Relaxed structures: amorphous Si75B25 oxynitride with 19% N

A learned potential made each cell by melting and quenching, and DFT then relaxed it at 0 K.

A cell of the glass, with its volume free (B10N12O53Si28), relaxed in r2SCAN+rVV10:
103
Lattice="11.0918 0 0 0 11.0918 0 0 0 11.0918" pbc="T T T"
O 3.298 6.514 0.301
O 4.961 -0.001 0.446
O 4.633 4.235 0.366
O 6.592 5.804 0.787
Si 8.166 6.205 0.939
Si 2.855 7.92 1.008
Si 8.445 3.169 1.059
Si 9.398 0.227 1.234
Si 1.121 0.648 1.155
N 9.08 4.788 1.187
O 6.862 3.283 1.449
Si 5.831 4.521 1.37
O 0.972 2.182 1.604
Si 3.983 10.533 1.578
O 2.564 0.167 1.698
O 0.367 4.688 1.739
Si 7.501 8.855 1.667
O 10.914 10.933 1.684
N 4.043 8.874 1.775
O 8.463 10.154 1.851
N 8.998 1.777 1.951
B 10.192 5.064 2.091
N 8.248 7.316 2.236
O 1.734 7.623 2.153
Si 1.175 3.502 2.495
O 2.743 3.761 2.639
O 5.191 4.811 2.826
O 6.347 8.92 2.759
O 4.775 10.85 3.102
O 4.722 2.285 3.249
N 9.873 5.516 3.434
Si 4.855 9.063 3.439
Si 4.124 3.764 3.454
Si 8.631 1.679 3.637
Si 2.087 7.574 3.729
O 7.08 1.2 3.792
Si 8.613 6.654 3.832
Si 5.493 1.06 3.915
O 0.459 3.401 3.961
O 2.618 6.058 4.008
O 9.549 0.555 4.342
O 8.97 3.117 4.299
N 3.33 8.604 4.271
Si 10.204 4.19 4.46
O 0.762 7.724 4.618
O 9.202 7.883 4.719
O 7.557 5.914 4.902
O 3.995 4.158 5.023
O 5.535 9.034 5.031
O 5.059 0.887 5.422
Si 3.34 5.603 5.376
Si 10.593 8.326 5.364
O 10.741 9.914 5.369
B 9.988 11.037 5.473
Si 4.234 8.339 5.719
O 10.407 4.863 5.913
O 4.363 6.721 5.906
B 7.258 5.307 6.12
O 7.719 4.034 6.438
O 2.163 5.5 6.471
O 9.688 0.382 6.733
B 4.957 1.117 6.747
O 10.541 2.569 6.937
O 10.594 7.768 6.925
O 6.512 5.918 7.125
O 3.744 8.938 7.134
B 9.617 1.619 7.286
O 3.963 0.474 7.409
O 5.792 1.954 7.41
Si 10.555 4.16 7.361
B 2.025 4.557 7.413
O 3.007 3.649 7.671
Si 8.025 3.618 8.014
B 0.249 8.007 7.963
O 0.836 4.508 8.093
N 8.586 1.97 8.226
Si 3.778 10.172 8.182
O 9.33 4.56 8.337
Si 6.056 5.615 8.683
O 1.9 1.7 8.974
Si 5.828 2.295 9.026
N 6.622 3.914 8.965
N 0.954 8.209 9.004
N 2.326 10.324 9.047
Si 2.891 2.938 9.134
O 4.494 5.574 9.169
O 5.065 9.906 9.159
O 6.525 7.059 9.356
B 1.784 0.456 9.541
O 4.328 2.346 9.587
B 1.792 9.081 9.69
N 6.676 0.937 9.846
Si 8.33 1.369 9.827
O 2.505 4.155 10.164
B 7.229 7.777 10.281
Si 5.965 10.474 10.389
O 8.627 2.763 10.615
Si 3.698 5.199 10.557
O 9.202 0.279 10.682
O 1.016 0.426 10.669
O 8.406 7.145 10.727
O 2.221 8.872 10.972
N 6.893 9.041 11.013

A cell of the glass, with its volume free (B9N13O52Si29), relaxed in r2SCAN+rVV10:
103
Lattice="11.0225 0 0 0 11.0225 0 0 0 11.0225" pbc="T T T"
O 2.48 5.796 0.073
N 8.398 6.901 0.091
Si 10.716 10.568 0.058
Si 1.247 6.824 0.339
O 4.745 4.567 0.386
O 1.199 10.064 0.413
Si 10.263 4.582 0.462
B 6.39 2.048 0.721
O 0.044 3.228 0.785
Si 3.281 4.735 1.005
O 0.075 5.892 0.952
O 7.012 0.894 1.116
O 2.584 3.266 1.135
B 5.932 4.506 1.087
Si 6.417 10.416 1.101
O 7.571 9.273 1.16
O 8.876 4.606 1.292
O 10.076 0.267 1.354
O 1.588 7.967 1.425
N 6.407 3.203 1.57
O 6.455 5.673 1.606
Si 8.044 5.997 1.554
B 1.251 9.298 1.575
Si 1.193 2.885 1.904
O 5.384 10.273 2.311
O 0.98 1.436 2.52
O 3.378 5.376 2.491
O 4.151 7.944 2.506
Si 10.821 0.277 2.849
N 0.85 9.861 2.839
B 6.85 3.073 2.947
O 8.526 6.392 3.069
O 1.174 3.896 3.163
Si 4.49 9.352 3.26
Si 3.557 6.695 3.359
O 6.613 1.913 3.64
O 7.384 4.105 3.688
O 3.136 10.104 3.655
B 1.793 9.958 3.913
O 2.175 7.266 4.047
Si 8.544 5.131 4.145
N 9.896 0.454 4.184
O 9.941 4.328 4.233
Si 0.474 4.149 4.572
O 4.62 6.394 4.554
O 5.278 8.961 4.627
B 1.141 6.809 4.794
O 1.116 5.498 5.194
O 0.104 7.611 5.193
O 1.391 10.127 5.211
Si 6.73 1.98 5.257
Si 5.107 7.617 5.505
O 8.293 5.651 5.635
Si 9.351 0.69 5.698
O 8.309 2.085 5.749
O 5.496 3.029 5.689
O 0.87 3.065 5.731
O 6.209 0.649 6.046
O 6.458 7.301 6.269
O 8.91 8.042 6.636
O 8.297 10.758 6.621
Si 7.891 6.766 6.729
O 4.001 7.764 6.679
Si 10.496 7.786 6.684
Si 0.932 10.285 6.717
N 10.731 0.481 6.897
O 3.141 3.792 6.889
B 7.102 0.24 7.018
Si 4.63 3.148 7.055
Si 1.576 3.363 7.18
O 10.491 6.387 7.522
N 0.558 8.822 7.539
O 2.391 10.6 7.534
B 0.636 5.748 7.808
O 1.806 6.444 7.813
Si 2.852 1 8.008
N 4.334 1.653 7.989
N 0.571 4.37 8.105
N 1.539 1.967 8.204
N 5.773 3.612 8.242
Si 4.436 7.793 8.241
N 7.673 6.035 8.255
Si 10.915 1.3 8.377
O 5.474 9.023 8.379
N 6.735 0.471 8.457
O 9.985 2.612 8.616
Si 1.585 7.877 8.596
O 5.002 6.31 8.711
B 10.421 3.904 8.814
Si 6.209 5.187 8.79
Si 5.812 1.912 8.912
O 3.091 8.285 9.025
Si 6.412 9.99 9.266
O 7.734 9.097 9.548
O 10.824 0.403 9.713
N 9.789 4.748 9.833
Si 8.373 5.716 9.795
O 0.795 7.487 9.955
O 6.993 4.842 10.203
O 5.784 2.085 10.495
O 5.651 10.244 10.684
Si 8.405 8.602 10.944
O 9.89 9.196 10.871

A cell of the glass, with its volume free (B10N12O53Si28), relaxed in r2SCAN+rVV10:
103
Lattice="11.3392 0 0 0 11.3392 0 0 0 11.3392" pbc="T T T"
O 3.837 7.235 0.155
O 8.664 7.342 0.182
O 5.433 8.937 0.233
Si 9.136 8.911 0.348
N 4.121 2.42 0.45
Si 9.895 1.683 0.494
N 0.169 2.449 0.548
B 4.175 8.499 0.535
Si 2.098 10.228 0.642
Si 3.42 3.98 0.763
O 7.818 9.719 0.822
O 8.895 2.858 0.949
N 10.873 5.217 1.02
Si 5.629 3.084 1.058
O 3.317 9.322 1.218
Si 6.303 9.738 1.335
O 9.604 0.463 1.501
Si 0.478 3.847 1.544
O 4.813 4.463 1.511
O 10.245 9.003 1.507
O 5.842 11.283 1.545
O 2.083 3.995 1.66
O 0.988 10.611 1.745
N 6.647 2.416 2.308
Si 8.275 3.006 2.465
Si 10.01 5.14 2.515
Si 11.237 9.709 2.598
O 8.456 4.602 2.692
Si 6.297 0.808 2.841
O 5.943 9.024 2.755
Si 9.253 0.435 3.114
N 11.039 3.851 3.057
O 7.671 0.097 3.387
O 7.941 8.048 3.447
O 10.01 6.412 3.503
N 0.729 8.623 3.507
N 9.35 2.1 3.576
O 10.319 10.674 3.601
B 6.615 8.333 3.702
O 5.066 0.8 3.893
B 10.662 2.713 3.873
Si 8.854 7.087 4.385
O 2.895 2.268 4.501
B 0.985 7.82 4.453
O 0.22 2.202 4.801
Si 4.421 1.858 4.932
O 5.987 7.938 4.859
O 5.442 3.178 5.022
O 7.806 6.132 5.201
Si 1.629 2.805 5.402
O 1.455 4.419 5.431
O 1.316 7.017 5.407
O 9.619 7.983 5.512
Si 6.609 6.951 6.012
Si 1.502 5.725 6.375
N 4.618 1.497 6.622
Si 5.665 2.954 6.648
O 5.535 5.922 6.61
O 2.04 2.385 6.93
O 7.223 3.101 6.997
O 2.944 5.868 7.044
Si 9.038 8.182 7.003
N 7.347 7.818 7.272
O 9.52 4.426 7.486
O 0.367 5.781 7.507
Si 4.377 5.424 7.626
O 9.437 9.627 7.569
Si 3.496 2.299 7.681
N 4.517 3.739 7.687
O 9.448 1.891 7.855
Si 8.534 3.217 7.94
N 9.345 6.988 8.212
Si 10.307 5.594 8.296
B 7.9 7.116 8.449
O 0.238 8.642 8.704
O 11.071 11.229 8.679
O 7.101 0.643 8.762
Si 10.413 9.776 8.852
Si 10.513 1.378 8.961
O 4.554 6.134 9.079
O 3.303 1.756 9.193
N 0.44 2.448 9.258
O 8.087 3.679 9.418
B 6.146 0.489 9.503
O 2.198 7.092 9.507
O 7.28 6.834 9.608
O 10.56 5.231 9.889
Si 0.997 8.045 9.995
Si 3.435 6.341 10.221
O 5.127 0.322 10.297
O 9.632 1.192 10.348
O 9.658 9.52 10.274
B 0.479 2.524 10.542
Si 3.773 1.206 10.645
B 7.471 4.032 10.56
O 3.035 4.868 10.793
B 7.905 6.478 10.788
O 1.453 9.344 10.805
O 6.504 3.214 11.05
O 0.074 7.154 10.982
B 10.912 5.885 11.055
O 7.74 5.206 11.231
O 2.667 0.226 11.271

A cell of the glass, with its volume free (B8N12O50Si28), relaxed in r2SCAN+rVV10:
98
Lattice="11.3072 0 0 0 11.3072 0 0 0 11.3072" pbc="T T T"
O 0.451 8.004 0.013
O 2.719 0.351 0.207
Si 8.307 8.007 0.192
O 4.771 10.092 0.185
O 7.01 7.06 0.368
O 7.724 9.497 0.429
O 7.12 0.743 0.543
O 5.819 4.78 0.747
Si 5.585 6.346 0.705
Si 6.22 3.238 0.754
O 9.555 0.035 0.88
O 4.876 2.363 1.036
Si 3.562 10.605 1.197
Si 7.982 10.856 1.2
O 9.447 7.565 1.256
B 9.954 1.149 1.439
Si 11.013 7.957 1.41
N 2.685 9.315 1.756
O 7.29 3.055 1.941
O 4.81 6.8 2.085
N 10.188 2.166 2.191
O 0.492 6.82 2.236
O 11.033 9.386 2.207
Si 4.381 1.851 2.489
N 4.234 0.149 2.576
O 3.004 2.676 2.795
O 7.729 10.597 2.764
N 2.675 5.106 3.159
Si 3.911 6.306 3.323
Si 2.591 9.141 3.342
Si 1.339 6.131 3.388
O 5.45 2.255 3.624
Si 6.971 2.919 3.56
B 2.833 3.705 3.664
O 2.558 7.441 3.717
Si 10.911 9.98 3.69
Si 9.769 1.708 3.763
O 10.433 0.164 3.948
B 4.58 10.838 3.886
N 8.039 1.601 4.071
Si 7.386 0.023 4.208
O 1.212 9.858 4.23
N 6.936 4.335 4.355
O 0.257 5.595 4.418
O 5.789 11.05 4.485
O 4.839 6.163 4.586
O 10.081 8.933 4.577
N 3.565 9.929 4.553
O 10.502 2.668 4.823
O 2.828 3.445 4.995
Si 5.816 5.006 5.311
O 8.175 10.556 5.407
Si 2.264 10.268 5.65
O 7.83 7.996 5.667
Si 8.941 9.17 5.728
Si 10.887 5.701 5.903
O 9.289 5.899 5.978
B 3.463 3.517 6.221
O 2.436 0.376 6.363
Si 10.624 2.863 6.432
N 4.647 4.261 6.429
O 0.363 6.998 6.452
Si 7.951 6.631 6.577
O 11.267 4.346 6.678
N 6.526 5.777 6.695
O 1.445 9.326 6.689
O 0.394 1.788 6.961
N 9.185 2.648 7.182
Si 0.183 8.399 7.214
N 9.883 9.02 7.19
O 2.897 2.808 7.261
Si 1.902 1.552 7.411
B 7.995 2.584 7.585
Si 5.278 5.201 7.722
O 6.786 2.57 8.073
O 8.206 7.153 8.096
O 4.235 6.335 8.268
Si 8.847 8.564 8.55
O 7.885 9.864 8.551
O 0.314 8.055 8.772
O 1.851 1.187 8.994
O 5.762 4.424 9.096
O 3.557 10.646 9.207
B 7.391 10.946 9.176
B 6.446 3.265 9.253
O 5.166 8.581 9.306
O 6.047 11.072 9.363
Si 4.123 7.349 9.517
O 8.113 0.694 9.686
O 2.652 7.951 9.762
Si 4.903 10.072 9.876
Si 1.187 8.553 10.021
O 1.142 10.169 10.041
Si 2.295 11.303 9.98
O 9.128 8.185 10.106
N 6.822 2.705 10.517
B 7.359 1.375 10.641
O 4.511 6.604 10.869

A cell of the glass, with its volume free (B10N12O51Si27), relaxed in r2SCAN+rVV10:
100
Lattice="10.9424 0 0 0 10.9424 0 0 0 10.9424" pbc="T T T"
Si 1.439 2.79 0.025
O 9.897 8.172 0.006
Si 4.897 4.062 0.277
O 8.076 6.394 0.267
Si 7.844 4.852 0.68
Si 0.245 7.451 0.683
O 6.27 4.612 0.923
O 3.803 3.773 1.439
N 4.586 0.48 1.502
O 0.768 2.635 1.486
O 10.731 6.099 1.46
O 2.832 6.429 1.451
O 3.498 8.774 1.554
O 0.699 8.526 1.765
O 1.985 10.814 1.757
N 8.614 4.48 2.15
B 3.439 7.508 2.067
Si 3.471 10.286 2.197
Si 0.762 9.991 2.413
O 10.36 10.888 2.405
B 3.55 4.204 2.709
Si 9.987 5.342 2.679
Si 0.988 3.075 3.029
B 8.178 3.468 3.121
Si 5.061 0.891 3.184
O 2.435 3.721 3.345
O 4.031 7.372 3.286
N 8.838 2.201 3.433
O 0.016 4.296 3.388
N 4.574 4.986 3.429
Si 10.035 1.033 3.582
O 4.684 2.408 3.597
B 4.77 6.346 3.805
N 3.983 10.65 3.848
O 6.555 0.736 3.865
O 0.523 1.781 3.927
O 9.625 6.405 3.853
O 1.324 9.695 3.887
N 7.04 3.495 4.032
Si 5.399 3.744 4.237
O 9.991 8.665 4.348
Si 7.533 1.88 4.526
B 10.378 7.349 4.456
O 9.238 0.132 4.734
O 5.79 6.713 4.678
O 7.543 8.817 4.708
N 0.674 7.241 5.185
Si 8.903 9.534 5.163
Si 1.299 8.883 5.271
Si 6.328 8.04 5.454
Si 3.933 10.012 5.501
O 2.874 5.676 5.661
O 2.847 8.812 5.685
O 5.301 9.224 5.688
O 4.93 3.801 5.798
O 0.59 4.51 6.098
Si 1.334 5.964 6.104
O 7.573 1.84 6.16
O 0.61 9.896 6.323
Si 3.699 4.556 6.523
O 3.783 0.06 6.816
B 1.197 3.465 6.759
O 9.082 9.444 6.785
O 6.814 7.58 6.934
O 2.566 3.484 7.025
O 0.447 2.42 7.186
B 7.604 2.652 7.258
O 8.381 3.845 7.402
Si 10.496 9.787 7.538
O 4.333 5.417 7.696
O 1.288 6.396 7.687
B 3.366 0.293 8.141
O 10.439 0.252 8.324
O 6.078 9.812 8.262
O 2.07 0.654 8.357
Si 0.648 1.395 8.431
Si 6.515 8.28 8.365
N 6.813 2.616 8.482
O 0.079 8.606 8.489
Si 7.612 4.084 8.855
Si 0.423 7.064 8.868
O 6.585 5.327 9.004
Si 5.058 5.915 9.018
O 9.858 6.398 9.107
O 5.25 7.514 9.054
B 5.649 10.776 9.107
N 4.267 0.228 9.315
O 7.833 8.174 9.285
B 6.257 1.945 9.597
O 6.57 0.596 9.793
O 0.455 2.251 9.797
Si 8.857 7.265 10.099
O 8.36 4.001 10.303
N 4.133 5.358 10.327
N 1.335 6.973 10.34
N 5.289 2.534 10.519
O 1.711 4.384 10.779
Si 4.206 1.202 10.853
O 2.736 1.854 10.855
Si 2.522 5.794 10.885

A cell of the glass, with its volume free (B9N11O51Si27), relaxed in r2SCAN+rVV10:
98
Lattice="11.1017 0 0 0 11.1017 0 0 0 11.1017" pbc="T T T"
O 4.519 5.626 0.008
Si 5.791 1.902 0.24
O 6.001 3.607 0.279
Si 0.907 10.485 0.309
O 2.102 4.64 0.638
Si 10.628 8.075 0.569
Si 2.982 1.078 0.842
Si 5.957 9.16 0.862
Si 0.997 3.526 1.046
Si 3.512 5.172 1.178
O 1.895 2.198 1.315
O 7.287 8.306 1.277
O 6.155 10.684 1.301
Si 7.303 6.68 1.539
O 4.683 8.606 1.695
N 6.057 1.908 1.953
Si 5.859 3.572 1.994
O 1.007 10.489 1.98
O 3.217 6.479 2.063
O 4.345 4.116 2.168
O 10.562 8.015 2.169
O 3.372 0.358 2.257
O 0.145 4.069 2.323
O 7.245 4.228 2.437
O 5.915 6.43 2.378
O 8.59 6.363 2.473
Si 4.529 7.268 2.593
Si 6.371 0.406 2.685
O 7.919 0.12 3.102
Si 2.195 10.685 3.064
B 10.451 4.604 3.307
Si 9.752 7.144 3.295
B 7.797 4.047 3.699
N 9.259 3.857 3.801
N 10.8 5.934 3.941
O 2.617 9.378 3.87
O 5.43 11.084 3.896
O 1.454 0.561 4.233
O 4.247 7.407 4.159
O 10.299 10.981 4.211
B 0.089 0.886 4.285
O 8.996 8.16 4.303
O 10.915 2.205 4.389
B 9.583 2.625 4.423
Si 8.716 0.186 4.51
N 6.903 3.981 4.791
Si 3.113 8.264 4.942
O 8.665 1.756 4.959
B 4.911 0.512 5.1
O 4.262 3.769 5.317
Si 0.789 6.091 5.319
O 1.767 7.414 5.303
N 3.591 0.7 5.357
B 5.529 4.3 5.356
O 1.784 4.803 5.398
B 2.308 0.823 5.55
O 6.565 8.139 5.635
Si 8.147 8.568 5.639
N 8.139 10.286 5.742
B 7.282 4.884 5.904
O 5.9 0.788 6.031
O 3.993 8.845 6.187
Si 3.003 4.223 6.329
O 8.533 5.208 6.288
N 5.971 5.318 6.263
O 1.386 1.045 6.56
O 10.95 6.144 6.665
O 8.9 7.783 6.845
Si 5.466 8.483 6.83
Si 6.987 11.031 6.818
Si 9.404 6.266 7.159
O 2.345 3.076 7.276
O 3.596 5.348 7.324
B 1.493 2.032 7.519
Si 5.173 5.667 7.723
N 6.292 9.729 7.73
O 7.717 1.015 7.762
O 5.25 7.303 7.899
O 0.727 1.949 8.663
O 9.18 5.891 8.73
N 5.912 4.787 8.883
Si 8.025 0.93 9.331
O 7.79 7.943 9.322
Si 6.96 9.312 9.261
O 9.3 1.86 9.591
O 8.071 10.445 9.696
Si 10.872 1.891 9.974
Si 8.442 6.633 9.977
O 6.757 1.45 10.195
Si 5.918 5.073 10.449
O 5.765 9.188 10.368
N 0.454 9.023 10.808
O 11.028 0.587 10.912
O 0.024 3.218 10.896
O 9.66 7.004 11.017
O 2.377 11.054 10.959
O 4.226 1.669 11.094
N 7.296 5.927 11.081
